Relaxed point defects in CdIn4As4S (R3m)

Each is one defect in a periodic cell, named by the atoms that it adds and removes. Nearby atoms may have rearranged, and its site needn't be the most stable one. Unless it was free, the lattice is the bulk crystal's, which may come from another functional.

Rh in place of one Cd atom (As28Cd6In28RhS7, atomic moments summing to 2.4 μB), loosely relaxed in r2SCAN+rVV10:
70
Lattice="-8.5509 -7.4053 0 2.1377 -11.1079 0 0 -2.4684 17.4208" pbc="T T T"
Cd -4.293 -14.833 0.012
Cd -6.425 -11.082 0.013
Cd -2.112 -11.128 0.014
Cd -4.304 -7.403 0.018
Cd 0.011 -7.445 0.015
Cd -2.11 -3.687 0.012
Rh -6.417 -18.504 0.14
S -6.409 -16.197 0.846
S 0.141 -12.281 0.846
S -6.553 -8.562 0.838
S -4.279 -12.347 0.898
S -2.156 -8.653 0.903
S 0.014 -4.964 0.904
S -4.263 -4.922 0.901
In -6.424 -16.05 3.363
In -4.289 -12.327 3.404
In 0.011 -12.32 3.36
In -6.44 -8.615 3.355
In -2.146 -8.628 3.409
In -4.288 -4.922 3.408
In -0.012 -4.927 3.41
As -6.417 -13.589 4.248
As -2.128 -13.56 4.241
As -4.293 -9.862 4.246
As 0 -9.871 4.264
As -6.419 -6.169 4.26
As -2.145 -6.168 4.277
As -0.001 -2.464 4.258
In -4.287 -17.277 6.914
In -6.426 -13.581 6.905
In -2.137 -13.558 6.899
In -4.292 -9.864 6.908
In -0.008 -9.863 6.92
In -2.156 -6.168 6.929
In -0.008 -2.459 6.91
As -6.416 -18.516 7.803
As -4.269 -14.809 7.777
As -6.418 -11.117 7.788
As -2.14 -11.105 7.799
As -4.288 -7.414 7.814
As -0.006 -7.403 7.81
As -2.139 -3.702 7.794
In -4.275 -14.806 10.432
In -6.417 -11.105 10.442
In -2.139 -3.701 10.446
In -6.419 -18.514 10.454
In -2.126 -11.111 10.46
In -4.295 -7.416 10.471
In -0.004 -7.385 10.468
As -2.136 -16.053 11.315
As -6.407 -16.045 11.314
As -4.268 -12.348 11.315
As -2.133 -8.646 11.324
As 0.018 -12.361 11.356
As -6.43 -8.659 11.361
As 0.006 -4.921 11.357
In -2.138 -16.052 13.965
In -6.417 -16.044 13.965
In 0.035 -12.368 14.022
In -4.268 -12.339 13.967
In -6.443 -8.66 14.027
In -2.131 -8.64 13.973
In 0.007 -4.901 14.021
As -4.275 -17.285 14.837
As -6.398 -13.583 14.838
As -2.129 -13.594 14.838
As -4.264 -9.88 14.843
As 0.011 -9.886 14.839
As -2.126 -6.178 14.838
As 0.009 -2.478 15.088

Rh in place of one Cd atom (As28Cd6In28RhS7, charge +2, atomic moments summing to 1 μB), loosely relaxed in r2SCAN+rVV10:
70
Lattice="-8.5509 -7.4053 0 2.1377 -11.1079 0 0 -2.4684 17.4208" pbc="T T T"
Cd -4.265 -14.802 0.032
Cd -6.426 -11.1 0.032
Cd -2.148 -11.095 0.028
Cd -4.287 -7.375 0.033
Cd -0.024 -7.414 0.034
Cd -2.113 -3.703 0.035
Rh 2.122 -11.081 0.155
S -6.413 -16.218 0.783
S 0.154 -12.257 0.774
S -6.577 -8.541 0.758
S -4.284 -12.341 0.904
S -2.16 -8.639 0.906
S 0.012 -4.953 0.909
S -4.264 -4.913 0.904
In 0.024 -12.316 3.334
In -6.451 -8.615 3.323
In -6.427 -16.077 3.351
In -4.29 -12.332 3.412
In -2.152 -8.628 3.415
In -4.279 -4.926 3.416
In -0.016 -4.939 3.42
As -6.418 -13.61 4.22
As -2.116 -13.557 4.213
As -4.305 -9.863 4.225
As -6.417 -6.178 4.236
As 0 -2.467 4.232
As -0.007 -9.878 4.252
As -2.147 -6.175 4.285
In -4.291 -17.289 6.897
In -6.428 -13.596 6.882
In -2.121 -13.556 6.874
In -4.3 -9.866 6.892
In -0.006 -9.867 6.913
In -2.161 -6.171 6.934
In -0.008 -2.46 6.889
As -4.263 -14.812 7.737
As -6.42 -18.522 7.8
As -6.424 -11.126 7.769
As -2.142 -11.106 7.787
As -4.298 -7.422 7.812
As -0.009 -7.401 7.805
As -2.135 -3.699 7.793
In -6.422 -18.522 10.442
In -4.267 -14.807 10.381
In -6.416 -11.109 10.414
In -2.111 -11.116 10.443
In -2.137 -3.704 10.436
In -4.306 -7.428 10.459
In -0.002 -7.38 10.452
As -2.145 -16.055 11.3
As -6.405 -16.037 11.292
As -4.266 -12.348 11.286
As -2.137 -8.643 11.313
As 0.025 -12.367 11.399
As -6.45 -8.67 11.395
As 0.005 -4.903 11.386
In -6.403 -16.055 13.918
In -2.134 -16.057 13.928
In -4.261 -12.339 13.918
In -2.112 -8.645 13.94
In -6.371 -8.643 14.048
In 0.021 -4.992 14.038
In -0.009 -12.354 14.061
As -4.28 -17.267 14.858
As -6.368 -13.591 14.857
As -2.158 -13.604 14.852
As -4.234 -9.891 14.859
As 0.021 -9.857 14.856
As -2.15 -6.179 14.861
As 0.008 -2.473 15.19

Rh in place of one Cd atom (As28Cd6In28RhS7, charge +1, atomic moments summing to 1.7 μB), relaxed in HSE06:
70
Lattice="-8.5509 -7.4053 0 2.1377 -11.1079 0 0 -2.4684 17.4208" pbc="T T T"
Cd -4.268 -14.815 0.019
Cd -6.425 -11.116 0.004
Cd -2.155 -11.099 0.008
Cd -4.27 -7.379 0.013
Cd -0.009 -7.424 0.017
Cd -2.11 -3.722 0.004
Rh 2.133 -11.109 0.156
S -6.408 -16.196 0.817
S 0.134 -12.273 0.774
S -6.547 -8.558 0.778
S -4.284 -12.345 0.917
S -2.153 -8.644 0.923
S 0.012 -4.96 0.923
S -4.26 -4.92 0.92
In 0.026 -12.304 3.331
In -6.455 -8.603 3.338
In -6.425 -16.065 3.367
In -4.291 -12.324 3.418
In -2.151 -8.624 3.424
In -4.279 -4.92 3.423
In -0.016 -4.932 3.426
As -6.418 -13.6 4.238
As -2.112 -13.546 4.219
As -4.308 -9.853 4.239
As -0.003 -2.459 4.242
As -0.004 -9.871 4.265
As -6.416 -6.168 4.256
As -2.147 -6.17 4.295
In -4.289 -17.28 6.918
In -6.428 -13.582 6.903
In -2.123 -13.554 6.885
In -4.298 -9.861 6.91
In -0.006 -9.864 6.931
In -2.158 -6.167 6.949
In -0.009 -2.455 6.903
As -6.416 -18.521 7.811
As -4.263 -14.805 7.752
As -6.423 -11.116 7.784
As -2.14 -11.107 7.794
As -4.295 -7.417 7.822
As -0.004 -7.399 7.813
As -2.135 -3.697 7.8
In -4.273 -14.806 10.405
In -6.416 -11.1 10.438
In -6.421 -18.516 10.464
In -2.116 -11.116 10.459
In -4.306 -7.426 10.48
In -0.005 -7.374 10.471
In -2.138 -3.701 10.451
As -2.141 -16.057 11.302
As -6.405 -16.042 11.296
As -4.266 -12.35 11.292
As -2.132 -8.65 11.312
As 0.028 -12.37 11.396
As -6.445 -8.669 11.407
As 0.008 -4.908 11.382
In -2.136 -16.057 13.941
In -6.409 -16.049 13.932
In -4.278 -12.347 13.93
In -2.122 -8.647 13.946
In 0.004 -4.961 14.048
In -0.029 -12.344 14.069
In -6.368 -8.632 14.074
As -4.274 -17.267 14.848
As -6.384 -13.598 14.834
As -2.16 -13.609 14.839
As -4.233 -9.905 14.845
As 0.021 -9.867 14.845
As -2.146 -6.195 14.836
As 0.007 -2.488 15.138

Rh in place of one Cd atom (As28Cd6In28RhS7, atomic moments summing to 2.4 μB), relaxed in HSE06:
70
Lattice="-8.5509 -7.4053 0 2.1377 -11.1079 0 0 -2.4684 17.4208" pbc="T T T"
Cd -4.288 -14.834 0.008
Cd -6.425 -11.088 0.009
Cd -2.116 -11.12 0.01
Cd -4.299 -7.397 0.01
Cd 0.007 -7.442 0.009
Cd -2.108 -3.688 0.009
Rh -6.412 -18.51 0.134
S -6.411 -16.18 0.864
S -4.279 -12.349 0.908
S 0.12 -12.286 0.862
S -6.527 -8.575 0.859
S -2.156 -8.647 0.916
S 0.013 -4.965 0.918
S -4.26 -4.922 0.914
In -6.424 -16.056 3.376
In -4.288 -12.328 3.407
In 0.012 -12.319 3.371
In -6.443 -8.616 3.37
In -2.15 -8.631 3.415
In -4.286 -4.921 3.414
In -0.012 -4.929 3.417
As -6.416 -13.592 4.248
As -2.126 -13.558 4.244
As -4.298 -9.863 4.252
As -0.003 -9.872 4.27
As -6.416 -6.169 4.265
As -2.146 -6.172 4.277
As -0.002 -2.466 4.264
In -4.286 -17.275 6.916
In -6.425 -13.58 6.904
In -2.138 -13.56 6.9
In -4.291 -9.866 6.91
In -0.009 -9.862 6.923
In -2.153 -6.168 6.928
In -0.008 -2.461 6.914
As -6.416 -18.516 7.799
As -4.271 -14.808 7.778
As -6.417 -11.117 7.788
As -2.14 -11.107 7.795
As -4.286 -7.413 7.807
As -0.003 -7.401 7.806
As -2.14 -3.702 7.795
In -4.275 -14.806 10.432
In -6.417 -11.104 10.441
In -2.138 -3.699 10.447
In -6.419 -18.514 10.452
In -2.128 -11.11 10.455
In -4.295 -7.417 10.465
In -0.004 -7.386 10.463
As -2.135 -16.054 11.312
As -6.407 -16.047 11.311
As -4.268 -12.347 11.312
As -2.133 -8.646 11.32
As 0.015 -12.357 11.353
As -6.427 -8.657 11.358
As 0.006 -4.924 11.353
In -6.413 -16.042 13.96
In -2.138 -16.049 13.961
In 0.03 -12.364 14.017
In -4.269 -12.341 13.962
In -6.441 -8.659 14.022
In -2.132 -8.64 13.968
In 0.004 -4.903 14.017
As -4.272 -17.287 14.831
As -6.4 -13.582 14.832
As -2.129 -13.591 14.834
As -4.264 -9.883 14.835
As 0.012 -9.883 14.832
As -2.128 -6.178 14.833
As 0.007 -2.478 15.049

Rh in place of one Cd atom (As28Cd6In28RhS7, charge -1, atomic moments summing to 1.7 μB), relaxed in HSE06:
70
Lattice="-8.5509 -7.4053 0 2.1377 -11.1079 0 0 -2.4684 17.4208" pbc="T T T"
Cd -4.344 -14.894 0.015
Cd -6.392 -11.084 0.003
Cd -2.148 -11.132 0.017
Cd -4.224 -7.401 0.004
Cd 0.054 -7.437 0.021
Cd -2.129 -3.619 0.01
Rh -8.481 -7.523 0.267
S -6.441 -16.219 0.841
S -4.296 -12.391 0.909
S 0.026 -12.253 0.855
S -6.333 -8.63 0.871
S -2.109 -8.648 0.917
S -4.26 -4.921 0.902
S 0.004 -4.927 0.897
In -6.434 -16.053 3.317
In -0.018 -12.312 3.333
In -6.407 -8.627 3.346
In -4.29 -12.34 3.402
In -2.141 -8.636 3.411
In -4.291 -4.93 3.396
In -0.008 -4.918 3.391
As -6.423 -13.598 4.245
As -6.428 -6.171 4.246
As -0.006 -2.448 4.229
As -2.131 -13.572 4.254
As -4.278 -9.877 4.273
As 0.005 -9.873 4.271
As -2.141 -6.168 4.271
In -4.29 -17.279 6.894
In -6.429 -13.581 6.895
In -2.141 -13.564 6.901
In -4.285 -9.874 6.919
In -0.006 -9.867 6.918
In -2.154 -6.167 6.921
In -0.01 -2.457 6.881
As -6.414 -18.52 7.798
As -4.275 -14.814 7.776
As -6.426 -11.116 7.782
As -2.135 -11.111 7.808
As -4.288 -7.411 7.804
As -0.005 -7.405 7.806
As -2.135 -3.7 7.79
In -4.282 -14.803 10.432
In -6.433 -11.096 10.438
In -2.137 -3.689 10.447
In -6.422 -18.518 10.452
In -2.127 -11.111 10.467
In -4.305 -7.405 10.465
In -0.005 -7.375 10.465
As -6.412 -16.046 11.309
As -2.137 -16.042 11.314
As -4.281 -12.34 11.305
As -2.138 -8.636 11.307
As 0.013 -12.353 11.364
As -6.43 -8.652 11.359
As -0.001 -4.919 11.359
In -6.425 -16.037 13.969
In -2.147 -16.038 13.976
In 0.07 -12.382 14.047
In -4.282 -12.327 13.964
In -6.504 -8.683 14.04
In -2.137 -8.625 13.961
In -0.004 -4.824 14.037
As -4.281 -17.291 14.829
As -6.419 -13.571 14.82
As -2.139 -13.571 14.832
As -4.273 -9.86 14.823
As -0.002 -9.882 14.835
As -2.123 -6.162 14.825
As -0.004 -2.466 15.165

Rh in place of one Cd atom (As28Cd6In28RhS7, charge +3), loosely relaxed in HSE06:
70
Lattice="-8.5509 -7.4053 0 2.1377 -11.1079 0 0 -2.4684 17.4208" pbc="T T T"
Cd -4.158 -14.69 0.032
Cd -6.484 -11.066 0.041
Cd -2.119 -11.081 0.036
Cd -4.339 -7.352 0.045
Cd 0.011 -7.45 0.04
Cd -2.094 -3.829 0.039
Rh 1.983 -10.99 0.228
S -6.221 -16.158 0.764
S 0.193 -12.425 0.762
S -6.767 -8.428 0.765
S -4.283 -12.255 0.911
S -2.165 -8.624 0.903
S 0.04 -5.008 0.937
S -4.259 -4.922 0.934
In -6.39 -16.071 3.349
In 0.038 -12.342 3.335
In -4.289 -12.319 3.417
In -6.497 -8.586 3.355
In -2.152 -8.631 3.416
In -0.009 -4.954 3.447
In -4.268 -4.92 3.444
As -6.403 -13.611 4.228
As -2.117 -13.545 4.219
As 0.013 -9.883 4.211
As -4.327 -9.843 4.207
As -6.405 -6.164 4.271
As -2.143 -6.182 4.298
As -0.004 -2.484 4.262
In -4.281 -17.284 6.921
In -6.41 -13.598 6.885
In -2.11 -13.55 6.877
In -4.296 -9.859 6.881
In 0.011 -9.867 6.884
In -2.148 -6.171 6.942
In 0.004 -2.465 6.912
As -4.248 -14.804 7.746
As -6.416 -18.518 7.801
As -6.409 -11.127 7.771
As -2.13 -11.093 7.769
As -4.287 -7.42 7.812
As 0.004 -7.405 7.795
As -2.131 -3.697 7.797
In -6.401 -18.517 10.433
In -4.248 -14.8 10.376
In -6.389 -11.107 10.407
In -2.084 -11.117 10.42
In -4.283 -7.428 10.446
In 0.02 -7.379 10.432
In -2.113 -3.704 10.425
As -6.389 -16.024 11.294
As -2.129 -16.048 11.29
As -4.243 -12.335 11.287
As -2.12 -8.64 11.305
As 0.047 -12.361 11.399
As -6.437 -8.662 11.398
As 0.023 -4.892 11.385
In -2.101 -16.056 13.9
In -6.381 -16.038 13.908
In -4.229 -12.332 13.907
In -2.087 -8.651 13.917
In -6.35 -8.622 14.036
In 0.031 -4.99 14.022
In 0.004 -12.344 14.05
As -4.259 -17.238 14.86
As -6.353 -13.555 14.864
As -2.136 -13.605 14.859
As -4.229 -9.876 14.867
As 0.045 -9.845 14.86
As -2.137 -6.179 14.865
As 0.019 -2.447 15.284

Rh in place of one Cd atom (As28Cd6In28RhS7, charge -3), relaxed in HSE06:
70
Lattice="-8.5509 -7.4053 0 2.1377 -11.1079 0 0 -2.4684 17.4208" pbc="T T T"
Cd -1.967 -11.033 0.032
Cd -6.36 -11.118 0.093
Cd -4.374 -7.419 0.058
Cd -1.913 -3.543 0.074
Rh 1.598 -10.321 0.457
S -6.045 -15.572 0.651
S -4.126 -12.259 0.918
S 0.164 -12.163 0.913
S -6.417 -8.681 0.91
S 0.054 -5.007 0.874
S -4.076 -4.903 0.906
S -2.226 -8.613 0.973
In -6.556 -16.68 2.844
In -4.405 -12.508 3.401
In -0.046 -12.358 3.385
In -6.416 -8.706 3.358
In -4.308 -4.999 3.398
In 0.063 -5.046 3.359
In -2.204 -8.738 3.465
As -6.468 -13.963 4.112
As -6.465 -6.233 4.211
As -0.023 -2.548 4.218
As -2.173 -13.641 4.253
As -4.335 -10.021 4.287
As -2.144 -6.236 4.255
As -0.082 -9.945 4.385
In -6.468 -13.637 6.738
In -4.319 -17.294 6.844
In -0.018 -2.49 6.845
In -2.177 -13.608 6.892
In -4.335 -9.917 6.913
In -2.166 -6.217 6.892
In -0.076 -9.899 6.993
As -6.434 -18.547 7.788
As -4.329 -14.832 7.765
As -6.462 -11.19 7.769
As -4.32 -7.44 7.791
As -0.015 -7.41 7.841
As -2.147 -3.734 7.754
As -2.207 -11.163 7.855
In -6.416 -18.502 10.436
In -4.314 -14.785 10.417
In -6.461 -11.096 10.426
In -4.332 -7.403 10.449
In -2.111 -3.684 10.393
In -2.167 -11.102 10.495
In -0.018 -7.337 10.5
As -2.13 -16.01 11.242
As -6.429 -16.033 11.335
As -4.315 -12.333 11.347
As 0.006 -12.344 11.318
As -2.163 -8.612 11.331
As -6.447 -8.654 11.389
As -0.012 -4.88 11.439
In -2.103 -15.928 13.893
In -6.447 -15.959 14.018
In -4.302 -12.277 14.02
In 0.09 -12.307 13.986
In -2.182 -8.537 13.998
In -6.574 -8.619 14.107
In -0.02 -4.654 14.17
As -4.22 -17.181 14.718
As -2.113 -13.49 14.827
As -0.048 -9.819 14.8
As -6.448 -13.498 14.884
As -4.318 -9.795 14.859
As -2.132 -6.066 14.865
As -0.079 -2.288 15.36
Cd -3.872 -17.113 17.295
Cd 0.088 -10.432 17.351

Rh in place of one Cd atom (As28Cd6In28RhS7, charge -2, atomic moments summing to 0.8 μB), loosely relaxed in HSE06:
70
Lattice="-8.5509 -7.4053 0 2.1377 -11.1079 0 0 -2.4684 17.4208" pbc="T T T"
Cd -4.391 -7.457 0.024
Cd -2.037 -3.781 0.009
Cd -6.373 -11.141 0.051
Rh 1.28 -10.534 0.248
S 0.007 -12.423 0.835
S -6.237 -15.955 0.87
S -4.152 -12.291 0.901
S -6.42 -8.726 0.886
S 0.05 -5.093 0.861
S -4.227 -4.969 0.908
S -2.221 -8.593 0.952
In -6.379 -16.067 3.322
In 0.048 -12.341 3.301
In -6.394 -8.669 3.315
In 0.023 -4.96 3.335
In -4.249 -12.349 3.38
In -2.143 -8.647 3.429
In -4.275 -4.943 3.398
As -2.092 -13.577 4.247
As 0.034 -9.885 4.23
As -6.398 -6.213 4.248
As 0.024 -2.497 4.232
As -6.387 -13.597 4.253
As -4.269 -9.898 4.292
As -2.115 -6.174 4.273
In -4.275 -17.292 6.885
In -6.418 -13.571 6.895
In -2.138 -13.585 6.889
In -4.281 -9.882 6.924
In 0.002 -9.876 6.882
In -2.141 -6.178 6.913
In -0.004 -2.476 6.872
As -6.408 -18.53 7.78
As -4.273 -14.824 7.775
As -6.422 -11.115 7.806
As -2.126 -11.122 7.787
As -4.28 -7.418 7.811
As 0.009 -7.413 7.803
As -2.13 -3.714 7.788
In -6.426 -18.511 10.438
In -4.291 -14.792 10.433
In -2.142 -11.105 10.445
In -2.131 -3.697 10.442
In -6.456 -11.081 10.461
In -4.331 -7.405 10.474
In -0.014 -7.356 10.472
As -6.421 -16.039 11.306
As -2.143 -16.035 11.303
As -4.295 -12.327 11.304
As 0.001 -12.349 11.319
As -2.154 -8.632 11.293
As -6.454 -8.643 11.404
As -0.01 -4.906 11.415
In -2.184 -8.606 13.95
In -6.451 -15.996 13.977
In -2.163 -16.006 13.969
In 0.05 -12.352 13.993
In -4.321 -12.302 13.972
In -6.595 -8.673 14.116
In -0.042 -4.748 14.132
As -4.295 -17.254 14.813
As -6.452 -13.541 14.849
As -2.159 -13.532 14.788
As -0.04 -9.855 14.778
As -4.323 -9.836 14.831
As -2.154 -6.151 14.823
As -0.123 -2.384 15.3
Cd 0.062 -10.287 17.349
Cd -4.15 -17.198 17.412
Cd -1.93 -13.464 17.388

Rh in place of one Cd atom (As28Cd6In28RhS7, charge +2, atomic moments summing to 1 μB), loosely relaxed in HSE06:
70
Lattice="-8.5509 -7.4053 0 2.1377 -11.1079 0 0 -2.4684 17.4208" pbc="T T T"
Cd -4.258 -14.802 0.031
Cd -6.429 -11.111 0.031
Cd -2.154 -11.089 0.029
Cd -4.28 -7.369 0.032
Cd -0.031 -7.413 0.032
Cd -2.109 -3.709 0.034
Rh 2.13 -11.089 0.162
S -6.415 -16.204 0.789
S 0.14 -12.261 0.783
S -6.557 -8.554 0.775
S -4.284 -12.343 0.912
S -2.163 -8.637 0.921
S 0.01 -4.958 0.921
S -4.26 -4.912 0.916
In 0.027 -12.313 3.345
In -6.457 -8.613 3.341
In -6.426 -16.079 3.358
In -4.29 -12.333 3.417
In -2.156 -8.629 3.426
In -4.28 -4.924 3.424
In -0.017 -4.941 3.429
As -6.417 -13.612 4.222
As -2.114 -13.554 4.218
As -4.31 -9.863 4.232
As -6.417 -6.175 4.243
As -0.002 -2.469 4.241
As -0.007 -9.876 4.255
As -2.149 -6.175 4.289
In -4.291 -17.285 6.9
In -6.426 -13.593 6.883
In -2.122 -13.557 6.877
In -4.3 -9.867 6.896
In -0.007 -9.866 6.916
In -2.159 -6.171 6.936
In -0.008 -2.461 6.894
As -4.264 -14.81 7.739
As -6.42 -18.521 7.797
As -6.424 -11.125 7.769
As -2.141 -11.108 7.784
As -4.297 -7.42 7.805
As -0.006 -7.401 7.801
As -2.136 -3.699 7.792
In -6.419 -18.522 10.436
In -4.269 -14.809 10.377
In -6.414 -11.11 10.41
In -2.112 -11.118 10.434
In -4.308 -7.43 10.448
In -0.002 -7.38 10.444
In -2.136 -3.704 10.43
As -2.145 -16.055 11.293
As -6.406 -16.038 11.288
As -4.268 -12.347 11.285
As -2.139 -8.643 11.304
As 0.026 -12.365 11.391
As -6.45 -8.67 11.393
As 0.005 -4.902 11.383
In -6.399 -16.056 13.911
In -2.131 -16.055 13.918
In -4.26 -12.346 13.91
In -2.115 -8.649 13.925
In -0.011 -12.347 14.05
In -6.369 -8.639 14.042
In 0.016 -4.996 14.033
As -4.273 -17.261 14.853
As -6.371 -13.591 14.852
As -2.154 -13.599 14.851
As -4.236 -9.893 14.855
As 0.019 -9.852 14.852
As -2.155 -6.184 14.857
As 0.007 -2.473 15.166

V in place of one Cd atom (As28Cd6In28S7V, charge +3, atomic moments summing to 1.8 μB), loosely relaxed in r2SCAN+rVV10:
70
Lattice="-8.5509 -7.4053 0 2.1377 -11.1079 0 0 -2.4684 17.4208" pbc="T T T"
Cd -4.245 -14.818 0.025
Cd -6.438 -11.153 0.022
Cd -2.191 -11.073 0.016
Cd -0.052 -7.432 0.026
Cd -4.267 -7.337 0.026
Cd -2.082 -3.713 0.027
V -6.408 -18.522 0.194
S -6.417 -16.254 0.832
S 0.178 -12.242 0.835
S -6.589 -8.535 0.841
S -4.288 -12.353 0.903
S -2.182 -8.641 0.92
S 0.012 -4.978 0.92
S -4.247 -4.895 0.912
In -6.43 -16.08 3.397
In -4.292 -12.337 3.412
In 0.026 -12.315 3.399
In -6.451 -8.613 3.408
In -2.164 -8.629 3.43
In -4.272 -4.917 3.424
In -0.016 -4.945 3.433
As -6.418 -13.607 4.226
As -2.121 -13.551 4.223
As -4.307 -9.873 4.239
As -0.018 -9.868 4.271
As -6.408 -6.161 4.261
As -2.151 -6.174 4.287
As -0.004 -2.48 4.267
In -4.287 -17.279 6.905
In -6.422 -13.598 6.873
In -2.121 -13.558 6.87
In -4.294 -9.873 6.892
In -0.007 -9.864 6.917
In -2.161 -6.175 6.925
In -0.007 -2.468 6.91
As -6.423 -18.513 7.8
As -4.265 -14.797 7.759
As -6.423 -11.126 7.78
As -2.147 -11.101 7.794
As -4.301 -7.416 7.81
As -0.011 -7.393 7.805
As -2.146 -3.699 7.798
In -6.413 -18.518 10.429
In -4.262 -14.812 10.387
In -6.4 -11.12 10.41
In -2.106 -11.121 10.431
In -4.297 -7.435 10.442
In 0.005 -7.383 10.436
In -2.136 -3.709 10.427
As -2.145 -16.051 11.316
As -6.407 -16.029 11.31
As -4.263 -12.339 11.315
As -2.135 -8.636 11.32
As 0.021 -12.355 11.379
As -6.444 -8.66 11.374
As 0.003 -4.903 11.369
In -2.137 -16.075 13.944
In -6.402 -16.031 13.938
In -4.242 -12.344 13.945
In -2.118 -8.645 13.947
In 0.029 -12.358 14.024
In -6.422 -8.667 14.016
In 0.015 -4.922 14.009
As -2.129 -13.601 14.848
As -4.286 -17.277 14.852
As -6.388 -13.559 14.851
As -4.258 -9.874 14.854
As 0.019 -9.861 14.853
As -2.131 -6.17 14.853
As 0.003 -2.469 15.118

V in place of one Cd atom (As28Cd6In28S7V, charge +1, atomic moments summing to 1.8 μB), relaxed in r2SCAN+rVV10:
70
Lattice="-8.5509 -7.4053 0 2.1377 -11.1079 0 0 -2.4684 17.4208" pbc="T T T"
V -6.413 -18.513 0.149
S -6.411 -16.243 0.835
S 0.172 -12.249 0.836
S -6.582 -8.539 0.834
S -4.287 -12.35 0.899
S -2.176 -8.643 0.916
S 0.014 -4.975 0.918
S -4.248 -4.901 0.911
In -6.425 -16.073 3.399
In -4.291 -12.334 3.409
In 0.024 -12.316 3.398
In -6.448 -8.612 3.399
In -2.158 -8.627 3.426
In -4.273 -4.919 3.422
In -0.014 -4.942 3.43
As -6.414 -13.604 4.241
As -2.121 -13.555 4.234
As -4.301 -9.871 4.246
As -0.012 -9.869 4.28
As -6.406 -6.164 4.272
As -2.146 -6.174 4.295
As 0.001 -2.478 4.272
In -4.284 -17.277 6.934
In -6.423 -13.59 6.906
In -2.126 -13.557 6.9
In -4.293 -9.868 6.916
In -0.008 -9.861 6.945
In -2.156 -6.172 6.95
In -0.006 -2.462 6.932
As -6.415 -18.518 7.808
As -4.261 -14.806 7.77
As -6.415 -11.127 7.785
As -2.14 -11.107 7.8
As -4.288 -7.42 7.819
As -0.002 -7.4 7.815
As -2.138 -3.703 7.8
In -4.271 -14.804 10.423
In -6.413 -11.109 10.438
In -2.142 -3.701 10.449
In -6.42 -18.513 10.459
In -2.123 -11.113 10.46
In -4.298 -7.423 10.474
In -0.003 -7.379 10.471
As -2.137 -16.058 11.305
As -6.405 -16.042 11.302
As -4.265 -12.349 11.307
As -2.131 -8.647 11.314
As 0.021 -12.363 11.363
As -6.435 -8.666 11.361
As 0.006 -4.915 11.357
In -2.146 -16.062 13.946
In -6.416 -16.027 13.943
In -4.26 -12.338 13.949
In 0.012 -12.351 14.019
In -6.427 -8.652 14.015
In -2.13 -8.636 13.953
In 0.004 -4.918 14.009
As -4.286 -17.282 14.826
As -6.392 -13.571 14.829
As -2.132 -13.605 14.828
As -4.26 -9.881 14.831
As 0.016 -9.873 14.83
As -2.132 -6.175 14.828
As 0.005 -2.477 15.081
Cd -4.246 -17.284 17.408
Cd -6.436 -13.602 17.41
Cd -2.169 -13.553 17.409
Cd -0.043 -9.9 17.413
Cd -4.276 -9.818 17.414
Cd -2.086 -6.183 17.411

V in place of one Cd atom (As28Cd6In28S7V, charge -1, atomic moments summing to 3.1 μB), loosely relaxed in r2SCAN+rVV10:
70
Lattice="-8.5509 -7.4053 0 2.1377 -11.1079 0 0 -2.4684 17.4208" pbc="T T T"
Cd -4.304 -14.857 0.019
Cd -2.15 -11.125 0.028
Cd -4.239 -7.38 0.007
Cd 0.018 -7.429 0.029
Cd -2.111 -3.644 0.004
V -8.484 -7.449 0.188
S -6.431 -16.217 0.844
S 0.112 -12.221 0.838
S -6.442 -8.582 0.844
S -4.306 -12.371 0.911
S -2.131 -8.648 0.914
S -4.25 -4.908 0.904
S 0.002 -4.933 0.905
In -6.428 -16.037 3.353
In -4.307 -12.33 3.42
In -0.026 -12.309 3.353
In -6.411 -8.631 3.366
In -2.13 -8.629 3.421
In -4.299 -4.924 3.414
In -0.026 -4.903 3.415
As -2.153 -13.567 4.247
As -0.015 -2.436 4.241
As -6.44 -13.577 4.254
As -4.267 -9.866 4.265
As 0.015 -9.868 4.272
As -6.427 -6.172 4.253
As -2.151 -6.162 4.275
In -4.281 -17.284 6.904
In -6.429 -13.58 6.903
In -2.152 -13.574 6.896
In -4.275 -9.885 6.914
In -0.006 -9.874 6.921
In -2.153 -6.175 6.927
In -0.01 -2.465 6.891
As -6.409 -18.524 7.799
As -4.282 -14.821 7.786
As -6.419 -11.117 7.785
As -2.13 -11.123 7.812
As -4.282 -7.422 7.807
As -0.004 -7.411 7.808
As -2.143 -3.706 7.785
In -6.419 -18.519 10.448
In -4.286 -14.809 10.437
In -6.423 -11.101 10.436
In -2.143 -3.696 10.437
In -2.127 -11.118 10.464
In -4.292 -7.409 10.463
In -0.007 -7.388 10.46
As -6.416 -16.052 11.321
As -2.139 -16.047 11.32
As -4.275 -12.348 11.319
As -6.421 -8.652 11.348
As -2.134 -8.646 11.323
As 0 -4.926 11.339
As 0.016 -12.358 11.353
In -6.422 -16.046 13.975
In -2.147 -16.048 13.975
In 0.055 -12.379 14.02
In -4.27 -12.34 13.973
In -6.472 -8.676 14.011
In -2.132 -8.638 13.974
In 0.001 -4.863 13.998
As -4.279 -17.299 14.839
As -6.414 -13.578 14.825
As -2.128 -13.586 14.846
As -4.271 -9.873 14.833
As 0.005 -9.892 14.848
As -2.122 -6.17 14.829
As 0.007 -2.477 15.076
Cd -6.413 -13.571 17.419
